Relaxed structures from a DFT study of a Si vacancy near the interface of pseudomorphic Si0.75Ge0.25 on Si(001)

They can include metastable forms and reference structures, such as a clean host or a free molecule. Learned potentials proposed many of the starting structures, and made any amorphous part.

A periodic cell (Ge60Si419, charge +2), relaxed in HSE06:
479
Lattice="12.174 12.174 0 -12.174 12.174 0 0 0 32.9198" pbc="T T T"
Si -0.611 1.856 0.691
Ge -1.831 5.474 0.713
Si 1.829 6.683 0.707
Si -6.704 7.928 0.705
Si 5.467 7.926 0.705
Ge -3.053 9.136 0.712
Ge 9.119 9.136 0.714
Ge 0.63 10.308 0.689
Si -7.904 11.566 0.715
Si 4.269 11.566 0.714
Si -4.26 12.773 0.686
Si 7.913 12.774 0.686
Si -0.609 14.029 0.691
Si -9.137 15.205 0.71
Si 3.038 15.205 0.71
Si -5.496 16.462 0.689
Si 6.68 16.462 0.687
Ge -1.831 17.648 0.715
Si 1.83 18.858 0.709
Ge 0.63 22.482 0.691
Ge 0.012 0.027 2.087
Si -1.205 3.633 2.105
Si 2.405 4.85 2.059
Si -6.067 6.111 2.052
Si 6.106 6.111 2.053
Si -2.422 7.31 2.119
Si 1.231 8.478 2.107
Si -7.317 9.739 2.086
Si 4.855 9.739 2.086
Si -3.704 10.98 2.087
Si 8.469 10.98 2.087
Ge 0.013 12.199 2.087
Si -8.514 13.39 2.079
Si 3.659 13.389 2.079
Ge -4.864 14.618 2.082
Ge 7.31 14.619 2.082
Si -1.204 15.806 2.105
Si 2.406 17.023 2.059
Si -2.422 19.484 2.12
Si 1.232 20.652 2.108
Ge 4.248 5.497 3.437
Si -4.262 6.711 3.435
Ge 4.25 17.671 3.437
Si -4.263 18.884 3.436
Si -3.01 3.03 3.477
Si 0.603 4.276 3.46
Si -0.592 7.893 3.476
Si -9.134 9.137 3.466
Si 3.039 9.136 3.465
Si -5.505 10.354 3.461
Si 6.668 10.353 3.46
Ge -1.869 11.569 3.498
Ge 10.304 11.57 3.498
Si -10.309 12.786 3.467
Si 1.865 12.785 3.467
Si -6.705 13.97 3.461
Si 5.469 13.97 3.461
Si -3.009 15.203 3.477
Si 0.603 16.449 3.459
Si -0.592 20.067 3.477
Si 3.609 7.32 4.84
Si -4.879 8.517 4.787
Si 7.294 8.516 4.787
Si -1.199 9.708 4.828
Si -9.706 10.976 4.823
Si 2.468 10.975 4.823
Si -6.086 12.177 4.838
Si 6.088 12.177 4.838
Si 3.611 19.494 4.84
Si -1.2 21.883 4.827
Ge 1.209 2.436 4.871
Ge -3.64 4.88 4.853
Si 0.005 6.077 4.857
Si -2.454 13.419 4.896
Si 9.72 13.42 4.896
Ge 1.209 14.608 4.87
Ge -7.305 15.8 4.877
Ge 4.869 15.8 4.877
Ge -3.641 17.053 4.853
Si 0.005 18.251 4.856
Si 1.823 6.682 6.226
Ge -6.693 7.884 6.205
Ge 5.479 7.882 6.205
Ge -3.039 9.078 6.203
Ge 0.621 10.369 6.224
Si -7.912 11.619 6.2
Si 4.261 11.618 6.2
Si -4.288 12.815 6.224
Si 7.886 12.817 6.223
Si 1.823 18.856 6.224
Ge -3.039 21.252 6.201
Ge 0.621 22.544 6.222
Si -0.641 1.828 6.274
Si 3.03 3.05 6.287
Si -1.79 5.464 6.254
Si -0.64 13.999 6.274
Si 3.03 15.223 6.286
Si -5.466 16.426 6.264
Si 6.708 16.426 6.264
Si -1.789 17.637 6.252
Si 0 0.03 7.644
Si -1.216 3.652 7.643
Si 2.429 4.878 7.626
Si -2.452 7.246 7.62
Si 1.209 8.498 7.583
Ge -7.29 9.789 7.599
Ge 4.882 9.787 7.598
Ge -3.633 10.976 7.614
Ge 8.541 10.977 7.611
Si 0.001 12.202 7.647
Si -8.517 13.4 7.621
Si 3.656 13.399 7.62
Si -4.871 14.613 7.621
Si 7.304 14.614 7.621
Si -1.216 15.824 7.64
Si 2.429 17.052 7.623
Si -6.095 18.223 7.626
Si 6.08 18.225 7.625
Si -2.452 19.419 7.618
Si 1.209 20.672 7.58
Si 0.614 4.267 9.003
Si 4.262 5.441 8.994
Si -4.271 6.647 8.976
Ge -0.619 7.915 9.005
Ge 3.007 9.143 9.002
Si -5.462 10.357 9.005
Si 6.712 10.356 9
Si -1.797 11.574 9.027
Si 10.377 11.577 9.023
Si -10.34 12.807 8.989
Si 1.837 12.803 8.993
Si -6.697 14.03 8.983
Si 5.477 14.03 8.98
Si -3.049 15.202 8.997
Si 9.124 15.205 8.999
Si 0.614 16.439 9
Si 4.261 17.616 8.988
Si -4.271 18.82 8.973
Ge -0.619 20.09 9.001
Ge 3.006 21.318 8.999
Si 1.256 2.455 10.359
Si -3.692 4.844 10.357
Si 0.027 6.076 10.387
Ge 3.66 7.267 10.411
Ge -4.859 8.502 10.379
Ge 7.316 8.502 10.374
Si -1.221 9.762 10.414
Si -9.799 10.988 10.371
Si 2.378 10.984 10.378
Ge -6.054 12.205 10.382
Ge 6.119 12.202 10.376
Si -2.444 13.385 10.368
Si 9.732 13.387 10.368
Si 1.255 14.627 10.358
Si -7.308 15.816 10.388
Si 4.866 15.819 10.382
Si -3.691 17.015 10.352
Si 0.027 18.249 10.381
Ge 3.659 19.442 10.406
Si -1.221 21.937 10.409
Ge -0.582 1.799 11.744
Ge -1.856 5.511 11.736
Ge -0.582 13.965 11.743
Ge -1.855 17.681 11.73
Si 3.043 3.052 11.767
Si 1.81 6.672 11.797
Si -6.677 7.869 11.798
Si 5.503 7.872 11.798
Si -3.038 9.161 11.782
Si 9.137 9.164 11.776
Si 0.608 10.34 11.772
Ge -7.956 11.579 11.764
Ge 4.227 11.576 11.767
Si -4.219 12.806 11.797
Si 7.952 12.806 11.787
Si 3.046 15.226 11.758
Si -5.485 16.43 11.757
Si 6.682 16.432 11.757
Si 1.809 18.843 11.79
Si 0.607 22.518 11.766
Si -2.479 7.339 13.143
Si 1.241 8.523 13.127
Si 3.609 13.414 13.148
Si -4.85 14.635 13.136
Si 7.323 14.63 13.126
Si 2.449 17.037 13.146
Si -2.478 19.513 13.132
Si 1.24 20.698 13.115
Ge -1.216 3.661 13.176
Si 2.45 4.864 13.153
Ge -7.294 9.712 13.183
Ge 4.886 9.706 13.193
Si -3.647 10.971 13.156
Si 8.529 10.973 13.151
Si 0.009 12.131 13.164
Si -8.566 13.409 13.157
Ge -1.22 15.831 13.171
Si -6.077 18.234 13.161
Si 6.09 18.239 13.166
Si 0.012 24.308 13.161
Si 0.65 4.259 14.524
Si 4.267 5.48 14.531
Si -4.272 6.702 14.531
Ge -0.62 7.946 14.513
Si -1.823 11.552 14.519
Si 10.351 11.566 14.511
Si -10.355 12.74 14.531
Si 1.828 12.741 14.517
Ge -6.698 14.004 14.531
Ge 5.476 14.004 14.523
Si 9.091 15.252 14.537
Si 0.651 16.419 14.513
Si 4.253 17.648 14.537
Si -4.261 18.88 14.529
Ge -0.62 20.12 14.499
Si 3.021 9.104 14.557
Si -5.445 10.356 14.556
Si 6.745 10.362 14.563
Si -3.073 15.254 14.551
Si 3.011 21.275 14.552
Ge 1.235 2.42 15.921
Si -3.66 4.89 15.91
Ge 0.022 6.073 15.931
Si 3.66 7.294 15.909
Si -4.863 8.522 15.905
Si 7.319 8.511 15.915
Si -1.233 9.771 15.927
Si -9.738 10.925 15.912
Si 2.428 10.94 15.903
Si -6.092 12.149 15.925
Si 6.082 12.154 15.925
Ge -2.462 13.391 15.912
Ge 9.718 13.399 15.909
Ge 1.229 14.585 15.917
Si -7.299 15.858 15.923
Si 4.875 15.853 15.923
Si -3.665 17.079 15.919
Ge 0.02 18.242 15.907
Si 3.653 19.479 15.914
Si -1.23 21.948 15.906
Si -0.619 1.839 17.311
Si -1.848 5.467 17.296
Si 1.867 6.704 17.311
Si -6.695 7.912 17.271
Si 5.486 7.924 17.272
Si -3.049 9.127 17.282
Si 0.604 10.356 17.277
Si -7.929 11.555 17.279
Si 4.248 11.555 17.271
Si -4.3 12.764 17.308
Si 7.876 12.778 17.299
Si -0.618 13.991 17.31
Si -9.092 15.232 17.304
Si 3.079 15.218 17.295
Si -5.47 16.449 17.286
Si 6.7 16.448 17.278
Si -1.813 17.638 17.31
Si 1.837 18.853 17.321
Si -3.017 21.326 17.296
Si 0.571 22.534 17.292
Si -6.081 6.093 18.643
Si 6.1 6.103 18.633
Si -2.433 7.304 18.645
Si 1.22 8.533 18.645
Si -7.321 9.73 18.629
Si 4.86 9.74 18.64
Si -8.51 13.391 18.645
Si 3.66 13.385 18.644
Si -4.88 14.611 18.646
Si 7.297 14.617 18.645
Si -2.461 19.469 18.627
Si 1.259 20.718 18.618
Si 0.006 0.015 18.655
Si -1.22 3.658 18.663
Si 2.456 4.875 18.661
Si -3.671 10.941 18.651
Si 8.497 10.956 18.652
Si -0.008 12.167 18.656
Si -1.235 15.81 18.661
Si 2.461 17.034 18.661
Si 0.616 4.271 20.012
Si 4.28 5.491 20.022
Si -4.256 6.693 20.007
Si -0.606 7.913 20.003
Si 3.038 9.144 20.009
Si -5.497 10.334 20.017
Si 6.679 10.347 20.011
Si 10.35 11.54 19.978
Si -1.839 11.554 20.01
Si -10.34 12.796 20.008
Si 1.822 12.797 20
Si -6.695 14 20.015
Si 5.479 14 20.009
Si -3.057 15.205 20.016
Si 9.129 15.203 20.009
Si 0.6 16.461 19.979
Si 4.278 17.652 20.015
Si -4.244 18.88 20.04
Si 3.027 21.304 20.043
Si 1.221 2.443 21.368
Si -3.65 4.861 21.371
Si 0.002 6.093 21.37
Si 3.647 7.316 21.371
Si -4.869 8.514 21.373
Si 7.282 8.528 21.375
Si -1.22 9.734 21.368
Si -9.727 10.979 21.372
Si 2.431 10.972 21.372
Si -6.085 12.171 21.37
Si 6.083 12.175 21.37
Si -2.443 13.38 21.371
Si 9.741 13.373 21.38
Si 1.21 14.626 21.376
Si -7.305 15.828 21.373
Si 4.876 15.824 21.373
Si -3.668 17.029 21.371
Si 0.005 18.241 21.391
Si 3.669 19.475 21.373
Si -1.23 21.943 21.401
Si -0.605 1.823 22.722
Si 3.042 3.05 22.733
Si -1.824 5.476 22.726
Si 1.824 6.701 22.732
Si -6.688 7.914 22.741
Si 5.465 7.913 22.741
Si -3.043 9.128 22.732
Si 0.604 10.353 22.726
Si -7.903 11.571 22.739
Si 4.257 11.573 22.73
Si -4.263 12.775 22.736
Si 7.912 12.773 22.727
Si -0.616 14.004 22.722
Si 3.041 15.227 22.723
Si -5.488 16.432 22.742
Si 6.7 16.431 22.732
Si -1.853 17.681 22.715
Si 1.825 18.911 22.716
Si -3.05 21.268 22.721
Si 0.633 22.497 22.717
Si -1.219 3.651 24.088
Si 2.432 4.875 24.091
Si -6.085 6.083 24.092
Si 6.081 6.088 24.096
Si -2.435 7.3 24.09
Si 1.215 8.528 24.09
Si -7.301 9.741 24.094
Si 4.865 9.746 24.091
Si -3.651 10.952 24.095
Si 8.535 10.96 24.086
Si -0.002 12.178 24.089
Si 12.16 12.172 24.081
Si -8.521 13.398 24.09
Si 3.647 13.397 24.09
Si -4.872 14.604 24.091
Si 7.307 14.605 24.091
Si -1.207 15.832 24.079
Si 2.417 17.043 24.079
Si -2.44 19.476 24.113
Si 1.219 20.7 24.112
Si 0.607 4.261 25.449
Si -0.611 7.914 25.45
Si 6.698 10.338 25.444
Si -10.347 12.775 25.442
Si 1.822 12.79 25.448
Si 5.477 14 25.445
Si -3.047 15.227 25.442
Si 9.132 15.212 25.449
Si 4.253 17.662 25.439
Si 4.255 5.479 25.454
Si -4.259 6.692 25.452
Si -9.121 9.136 25.459
Si 3.04 9.135 25.45
Si -5.476 10.347 25.456
Si -1.827 11.569 25.452
Si 10.351 11.559 25.454
Si -6.697 14 25.454
Si 0.603 16.446 25.45
Si -4.272 18.865 25.461
Si -0.611 20.088 25.463
Si 1.212 2.432 26.805
Si -3.655 4.864 26.81
Si -0.004 6.088 26.811
Si 3.648 7.308 26.808
Si -4.867 8.519 26.811
Si 7.304 8.522 26.815
Si -1.217 9.741 26.811
Si -9.739 10.96 26.814
Si 2.434 10.963 26.808
Si -6.089 12.174 26.812
Si 6.09 12.173 26.803
Si -2.431 13.399 26.808
Si 9.739 13.392 26.815
Si 1.216 14.613 26.81
Si -7.307 15.826 26.81
Si 4.861 15.827 26.8
Si -3.656 17.04 26.816
Si -0.003 18.263 26.821
Si 3.651 19.479 26.811
Si -1.218 21.914 26.822
Si -0.607 1.827 28.174
Si 3.042 3.04 28.167
Si -1.83 5.473 28.17
Si 1.825 6.698 28.168
Si -6.694 7.909 28.166
Si 5.474 7.91 28.167
Si -3.043 9.134 28.171
Si 9.127 9.133 28.177
Si 0.61 10.351 28.168
Si -7.914 11.568 28.175
Si 4.261 11.566 28.167
Si -4.263 12.788 28.167
Si 7.909 12.781 28.169
Si -0.609 14.008 28.173
Si 3.044 15.222 28.168
Si -5.485 16.431 28.174
Si 6.687 16.434 28.165
Si -1.832 17.649 28.176
Si 1.828 18.873 28.174
Si 0.613 22.524 28.174
Si -1.219 3.653 29.537
Si 2.433 4.871 29.525
Si 6.077 6.084 29.529
Si -2.441 7.301 29.525
Si 1.22 8.526 29.528
Si -7.302 9.735 29.523
Si 4.871 9.736 29.523
Si -3.652 10.963 29.529
Si 8.519 10.961 29.535
Si -12.169 12.176 29.532
Si 0.005 12.178 29.527
Si -8.523 13.395 29.535
Si 3.654 13.395 29.529
Si -4.876 14.606 29.535
Si 7.295 14.606 29.529
Si -1.219 15.828 29.542
Si 2.437 17.047 29.53
Si 6.078 18.257 29.528
Si -2.442 19.475 29.53
Si 1.222 20.699 29.534
Si 0.615 4.264 30.89
Si 4.253 5.478 30.896
Si -4.272 6.696 30.882
Si -0.611 7.908 30.876
Si -9.119 9.126 30.891
Si 3.053 9.126 30.888
Si -5.482 10.352 30.886
Si 6.689 10.35 30.889
Si -1.822 11.576 30.884
Si 10.351 11.574 30.887
Si -10.346 12.784 30.896
Si 1.829 12.784 30.891
Si -6.701 14.001 30.903
Si 5.473 14.002 30.9
Si -3.051 15.214 30.894
Si 9.122 15.213 30.889
Si 0.616 16.439 30.893
Si 4.256 17.654 30.899
Si -4.274 18.87 30.885
Si -0.611 20.082 30.88
Si -3.68 4.866 32.235
Si 0.019 6.098 32.243
Si -4.9 8.516 32.239
Si 7.273 8.516 32.242
Si -1.221 9.736 32.217
Si -9.699 10.961 32.24
Si 2.475 10.961 32.238
Si -3.681 17.041 32.238
Si 0.02 18.272 32.246
Si -1.222 21.91 32.22
Si 1.219 2.438 32.254
Si 3.648 7.304 32.264
Si -6.088 12.171 32.258
Si 6.085 12.172 32.258
Si -2.431 13.393 32.259
Si 9.741 13.394 32.258
Si 1.221 14.611 32.253
Si -7.319 15.828 32.263
Si 4.856 15.828 32.263
Si 3.65 19.478 32.267

A periodic cell (Ge60Si419, charge +1, net moment 1 μB), relaxed in HSE06:
479
Lattice="12.174 12.174 0 -12.174 12.174 0 0 0 32.9198" pbc="T T T"
Si -0.609 1.853 0.69
Ge -1.83 5.472 0.711
Si 1.83 6.681 0.705
Si -6.705 7.925 0.704
Si 5.468 7.923 0.702
Ge -3.054 9.133 0.711
Ge 9.12 9.133 0.712
Ge 0.63 10.305 0.687
Si -7.904 11.564 0.713
Si 4.27 11.563 0.712
Si -4.26 12.771 0.684
Si 7.915 12.771 0.684
Si -0.609 14.026 0.688
Si -9.137 15.203 0.708
Si 3.039 15.203 0.707
Si -5.495 16.46 0.686
Si 6.68 16.459 0.685
Ge -1.83 17.647 0.712
Si 1.83 18.856 0.706
Ge 0.631 22.48 0.689
Ge 0.014 0.024 2.087
Si -1.204 3.631 2.104
Si 2.405 4.848 2.058
Si -6.067 6.108 2.051
Si 6.106 6.109 2.051
Si -2.422 7.308 2.119
Si 1.231 8.476 2.106
Si -7.317 9.738 2.085
Si 4.856 9.736 2.084
Si -3.704 10.978 2.086
Si 8.47 10.978 2.086
Ge 0.013 12.198 2.085
Si -8.514 13.388 2.078
Si 3.66 13.387 2.078
Ge -4.864 14.617 2.08
Ge 7.311 14.616 2.08
Si -1.204 15.804 2.103
Si 2.406 17.022 2.058
Si -2.422 19.482 2.119
Si 1.232 20.65 2.107
Ge 4.248 5.497 3.437
Si -4.263 6.711 3.435
Ge 4.249 17.671 3.437
Si -4.264 18.884 3.435
Si -3.01 3.03 3.477
Si 0.603 4.276 3.46
Si -0.592 7.893 3.477
Si -9.134 9.137 3.466
Si 3.039 9.136 3.465
Si -5.505 10.354 3.461
Si 6.668 10.353 3.46
Ge -1.87 11.569 3.497
Ge 10.305 11.569 3.498
Si -10.309 12.786 3.468
Si 1.865 12.785 3.466
Si -6.705 13.97 3.461
Si 5.469 13.97 3.46
Si -3.01 15.203 3.477
Si 0.603 16.45 3.459
Si -0.592 20.067 3.476
Si 3.61 7.32 4.84
Si -4.879 8.517 4.788
Si 7.294 8.517 4.788
Si -1.2 9.709 4.829
Si -9.706 10.976 4.825
Si 2.467 10.976 4.823
Si -6.086 12.178 4.84
Si 6.087 12.178 4.839
Si 3.61 19.495 4.841
Si -1.2 21.883 4.828
Ge 1.209 2.437 4.872
Ge -3.641 4.88 4.854
Si 0.005 6.078 4.858
Si -2.455 13.419 4.897
Si 9.719 13.42 4.896
Ge 1.208 14.609 4.87
Ge -7.305 15.8 4.878
Ge 4.868 15.8 4.878
Ge -3.641 17.053 4.854
Si 0.005 18.251 4.857
Si 1.822 6.684 6.227
Ge -6.694 7.887 6.207
Ge 5.479 7.885 6.206
Ge -3.04 9.08 6.205
Ge 0.62 10.371 6.225
Si -7.913 11.621 6.203
Si 4.26 11.62 6.201
Si -4.289 12.817 6.226
Si 7.884 12.819 6.224
Si 1.822 18.858 6.226
Ge -3.04 21.254 6.203
Ge 0.62 22.546 6.224
Si -0.643 1.83 6.276
Si 3.03 3.052 6.29
Si -1.791 5.467 6.255
Si -0.642 14.001 6.275
Si 3.028 15.226 6.287
Si -5.467 16.427 6.267
Si 6.707 16.429 6.265
Si -1.791 17.639 6.254
Si -0.001 0.033 7.646
Si -1.218 3.655 7.645
Si 2.429 4.882 7.628
Si -2.454 7.249 7.623
Si 1.208 8.5 7.585
Ge -7.29 9.792 7.604
Ge 4.881 9.79 7.6
Ge -3.635 10.978 7.618
Ge 8.539 10.979 7.614
Si -0.001 12.206 7.649
Si -8.517 13.403 7.624
Si 3.654 13.403 7.622
Si -4.872 14.615 7.625
Si 7.302 14.617 7.623
Si -1.218 15.827 7.643
Si 2.427 17.055 7.626
Si -6.096 18.226 7.629
Si 6.079 18.228 7.628
Si -2.453 19.422 7.621
Si 1.208 20.675 7.583
Si 0.613 4.273 9.005
Si 4.261 5.446 8.996
Si -4.273 6.652 8.979
Ge -0.62 7.92 9.007
Ge 3.005 9.147 9.005
Si -5.462 10.363 9.012
Si 6.71 10.36 9.003
Si -1.799 11.579 9.031
Si 10.375 11.582 9.027
Si -10.341 12.811 8.993
Si 1.833 12.809 8.995
Si -6.698 14.033 8.988
Si 5.473 14.035 8.982
Si -3.05 15.207 9.001
Si 9.12 15.212 9.002
Si 0.612 16.444 9.004
Si 4.259 17.621 8.991
Si -4.272 18.823 8.978
Ge -0.621 20.094 9.006
Ge 3.005 21.323 9.003
Si 1.256 2.461 10.36
Si -3.697 4.85 10.363
Si 0.026 6.081 10.39
Ge 3.66 7.272 10.415
Ge -4.861 8.507 10.385
Ge 7.314 8.506 10.378
Si -1.223 9.766 10.418
Si -9.799 10.993 10.376
Si 2.374 10.99 10.379
Ge -6.054 12.212 10.392
Ge 6.114 12.208 10.378
Si -2.445 13.39 10.374
Si 9.729 13.393 10.369
Si 1.251 14.633 10.363
Si -7.307 15.821 10.392
Si 4.863 15.824 10.386
Si -3.692 17.019 10.358
Si 0.025 18.253 10.387
Ge 3.657 19.446 10.412
Si -1.223 21.943 10.413
Ge -0.584 1.808 11.744
Ge -1.859 5.518 11.739
Ge -1.857 17.687 11.738
Si 3.043 3.059 11.768
Si 1.808 6.678 11.799
Si -6.681 7.875 11.804
Si 5.502 7.877 11.804
Si -3.04 9.168 11.787
Si 9.135 9.17 11.78
Si 0.606 10.346 11.776
Ge -7.957 11.585 11.771
Ge 4.221 11.583 11.769
Si -4.218 12.817 11.808
Si 7.947 12.814 11.788
Ge -0.585 13.973 11.75
Si 3.042 15.235 11.762
Si -5.485 16.435 11.764
Si 6.675 16.441 11.764
Si 1.806 18.85 11.797
Si 0.606 22.524 11.771
Si -2.483 7.346 13.149
Si 1.239 8.529 13.131
Si 7.317 14.638 13.129
Si -2.479 19.52 13.14
Si 1.235 20.704 13.122
Ge -1.219 3.669 13.178
Si 2.451 4.872 13.155
Ge -7.299 9.716 13.192
Ge 4.881 9.715 13.193
Si -3.648 10.978 13.163
Si 8.524 10.982 13.15
Si 0.007 12.136 13.169
Si -8.565 13.419 13.16
Si 3.604 13.421 13.15
Si -4.845 14.647 13.152
Ge -1.222 15.837 13.181
Si 2.444 17.044 13.155
Si -6.075 18.241 13.169
Si 6.079 18.246 13.178
Si 0.011 24.319 13.16
Si -3.087 3.087 14.538
Si 0.65 4.268 14.524
Si 4.267 5.485 14.534
Si -4.277 6.709 14.536
Ge -0.623 7.954 14.518
Si -1.825 11.562 14.527
Si 10.347 11.578 14.505
Si 1.824 12.749 14.523
Si -10.355 12.752 14.529
Ge -6.697 14.012 14.539
Ge 5.469 14.015 14.526
Si 0.647 16.427 14.524
Si -4.26 18.888 14.539
Ge -0.623 20.129 14.51
Si 3.019 9.109 14.562
Si -5.448 10.363 14.561
Si 6.738 10.371 14.56
Si -3.071 15.274 14.572
Si 4.239 17.661 14.552
Si 3.005 21.281 14.561
Ge 1.236 2.432 15.921
Si -3.665 4.898 15.913
Ge 0.021 6.08 15.934
Si 3.664 7.299 15.914
Si -4.873 8.528 15.912
Si 7.316 8.528 15.911
Si -1.237 9.778 15.932
Si -9.745 10.939 15.909
Si 2.426 10.945 15.907
Si -6.096 12.154 15.932
Si 6.075 12.164 15.923
Ge -2.461 13.401 15.922
Ge 9.714 13.41 15.908
Ge 1.226 14.592 15.926
Si -7.293 15.868 15.931
Si 4.865 15.862 15.931
Si -3.644 17.106 15.949
Ge 0.015 18.248 15.92
Si 3.626 19.488 15.938
Si -1.239 21.968 15.902
Si -0.619 1.852 17.307
Si -1.85 5.475 17.297
Si 1.869 6.709 17.314
Si -6.708 7.918 17.277
Si 5.492 7.929 17.274
Si -3.055 9.132 17.285
Si 9.144 9.166 17.284
Si 0.6 10.364 17.282
Si -7.935 11.557 17.282
Si 4.246 11.562 17.274
Si -4.302 12.771 17.314
Si 7.869 12.792 17.296
Si -0.622 14.011 17.324
Si -9.089 15.238 17.306
Si 3.07 15.232 17.307
Si -5.462 16.46 17.292
Si 6.693 16.458 17.281
Si 0.569 22.552 17.28
Si -1.804 17.691 17.358
Si 1.807 18.873 17.354
Si -0.001 0.028 18.645
Si -6.092 6.099 18.648
Si -2.438 7.31 18.647
Si 1.22 8.537 18.646
Si -7.354 9.724 18.638
Si 4.863 9.744 18.641
Si 8.494 10.973 18.64
Si -8.512 13.394 18.646
Si 3.654 13.389 18.648
Si 7.292 14.626 18.645
Si -6.039 18.293 18.643
Si 1.14 20.735 18.65
Si -1.22 3.667 18.662
Si 2.468 4.882 18.665
Si -3.684 10.942 18.657
Si -0.012 12.175 18.661
Si -4.874 14.619 18.651
Si -1.221 15.836 18.68
Si 2.436 17.04 18.68
Si -2.353 19.584 18.684
Si 0.622 4.273 20.01
Si 4.303 5.495 20.02
Si -4.262 6.696 20.008
Si -0.607 7.914 20.003
Si 3.044 9.136 20.01
Si -5.517 10.329 20.016
Si 6.686 10.348 20.008
Si -1.845 11.556 20.012
Si 10.343 11.554 19.971
Si -10.344 12.792 20.004
Si 1.824 12.783 20.01
Si -6.693 14.001 20.014
Si 5.476 14.002 20.011
Si -3.05 15.214 20.02
Si 9.128 15.209 20.006
Si 0.606 16.443 20.03
Si 4.267 17.654 20.019
Si -4.19 18.904 20.03
Si 2.978 21.288 20.037
Si -1.219 21.875 21.27
Si 1.222 2.441 21.364
Si -3.654 4.863 21.368
Si 0.003 6.092 21.368
Si 3.654 7.309 21.369
Si -4.878 8.514 21.374
Si 7.29 8.525 21.371
Si -1.222 9.734 21.369
Si -9.736 10.969 21.367
Si 2.436 10.959 21.371
Si -6.088 12.17 21.369
Si 6.084 12.174 21.367
Si -2.44 13.384 21.373
Si 9.739 13.378 21.37
Si 1.217 14.604 21.378
Si -7.295 15.829 21.372
Si 4.869 15.823 21.375
Si -3.641 17.046 21.374
Si 0.006 18.262 21.382
Si 3.642 19.469 21.38
Si -0.605 1.816 22.715
Si 3.046 3.047 22.727
Si -1.825 5.472 22.723
Si 1.828 6.696 22.728
Si -6.701 7.908 22.733
Si 5.473 7.908 22.736
Si -3.047 9.125 22.729
Si 0.607 10.346 22.727
Si -7.909 11.564 22.733
Si 4.261 11.565 22.73
Si -4.262 12.773 22.732
Si 7.916 12.768 22.722
Si -0.611 13.992 22.73
Si 3.043 15.214 22.732
Si -5.472 16.435 22.731
Si 6.698 16.427 22.73
Si -1.813 17.644 22.728
Si 1.822 18.855 22.736
Si -3.018 21.255 22.682
Si 0.607 22.461 22.671
Si -0.017 24.316 24.05
Si -1.217 3.644 24.083
Si 2.434 4.869 24.087
Si -2.435 7.296 24.086
Si 1.218 8.521 24.087
Si -7.305 9.735 24.089
Si 4.871 9.738 24.087
Si -3.651 10.949 24.093
Si 8.551 10.94 24.058
Si -0.001 12.168 24.091
Si -8.523 13.391 24.084
Si 3.652 13.388 24.091
Si -4.867 14.603 24.087
Si 7.309 14.598 24.087
Si -1.214 15.814 24.093
Si 2.436 17.03 24.097
Si -6.087 18.256 24.091
Si 6.085 18.252 24.09
Si -2.427 19.461 24.087
Si 1.216 20.679 24.086
Si 0.608 4.254 25.443
Si 4.26 5.473 25.448
Si -4.26 6.688 25.447
Si -0.609 7.907 25.446
Si 3.045 9.129 25.447
Si 6.713 10.328 25.428
Si 10.353 11.549 25.44
Si -10.355 12.759 25.421
Si 1.825 12.78 25.449
Si -6.696 13.996 25.445
Si 5.482 13.99 25.445
Si 9.133 15.207 25.445
Si -4.258 18.862 25.447
Si -0.609 20.08 25.45
Si 3.042 21.301 25.444
Si -5.478 10.341 25.45
Si -1.826 11.56 25.453
Si -3.043 15.206 25.451
Si 0.608 16.428 25.453
Si 4.264 17.642 25.452
Si 1.211 2.418 26.79
Si -3.654 4.859 26.806
Si -0.002 6.08 26.806
Si 3.652 7.301 26.803
Si -4.867 8.514 26.807
Si 7.311 8.513 26.805
Si -1.216 9.733 26.809
Si -9.74 10.952 26.802
Si 2.437 10.954 26.806
Si -6.089 12.169 26.806
Si 6.1 12.16 26.794
Si -2.434 13.384 26.815
Si 9.743 13.382 26.803
Si 1.219 14.604 26.812
Si -7.305 15.819 26.804
Si 4.874 15.815 26.808
Si -3.653 17.033 26.807
Si -0.001 18.254 26.811
Si 3.651 19.472 26.802
Si -1.215 21.905 26.809
Si -0.606 1.82 28.165
Si -1.829 5.468 28.166
Si 1.827 6.692 28.163
Si -6.696 7.905 28.16
Si 5.48 7.905 28.159
Si -3.043 9.127 28.169
Si 0.613 10.344 28.166
Si -7.916 11.563 28.166
Si 4.269 11.557 28.16
Si -4.265 12.777 28.169
Si 7.914 12.773 28.163
Si -0.606 13.997 28.174
Si -9.133 15.205 28.156
Si 3.048 15.212 28.168
Si -5.482 16.427 28.167
Si 6.696 16.424 28.17
Si -1.829 17.642 28.169
Si 1.828 18.867 28.166
Si -3.042 21.301 28.169
Si 0.612 22.518 28.165
Si -1.217 3.646 29.531
Si 2.434 4.863 29.517
Si 6.079 6.079 29.523
Si -2.44 7.295 29.522
Si 1.222 8.519 29.525
Si -7.302 9.731 29.517
Si 4.875 9.73 29.518
Si -3.653 10.954 29.53
Si 8.523 10.954 29.529
Si -12.168 12.17 29.525
Si 0.007 12.169 29.527
Si -8.523 13.39 29.528
Si 3.66 13.386 29.526
Si -4.875 14.601 29.53
Si 7.302 14.597 29.528
Si -1.217 15.822 29.537
Si 2.439 17.041 29.525
Si 6.079 18.252 29.524
Si -2.44 19.469 29.523
Si 1.223 20.694 29.526
Si 0.616 4.259 30.885
Si 4.254 5.473 30.89
Si -4.272 6.692 30.879
Si -0.61 7.903 30.873
Si -9.119 9.122 30.886
Si 3.055 9.121 30.884
Si -5.484 10.346 30.885
Si 6.692 10.345 30.885
Si -1.822 11.569 30.883
Si 10.353 11.569 30.883
Si -10.345 12.78 30.89
Si 1.833 12.777 30.888
Si -6.701 13.998 30.898
Si 5.477 13.996 30.898
Si -3.05 15.209 30.89
Si 9.126 15.207 30.888
Si 0.618 16.435 30.889
Si 4.257 17.65 30.895
Si -4.273 18.866 30.88
Si -0.61 20.078 30.874
Si -3.679 4.862 32.232
Si 0.02 6.093 32.24
Si -4.9 8.511 32.238
Si 7.274 8.511 32.238
Si -1.221 9.731 32.216
Si -9.698 10.957 32.236
Si 2.477 10.956 32.236
Si 1.223 14.607 32.249
Si -3.68 17.037 32.234
Si 0.021 18.268 32.242
Si -1.22 21.905 32.217
Si 1.22 2.434 32.251
Si 3.649 7.298 32.26
Si -6.088 12.168 32.254
Si 6.087 12.167 32.255
Si -2.431 13.389 32.256
Si 9.744 13.388 32.257
Si -7.318 15.825 32.259
Si 4.858 15.823 32.259
Si 3.65 19.475 32.263
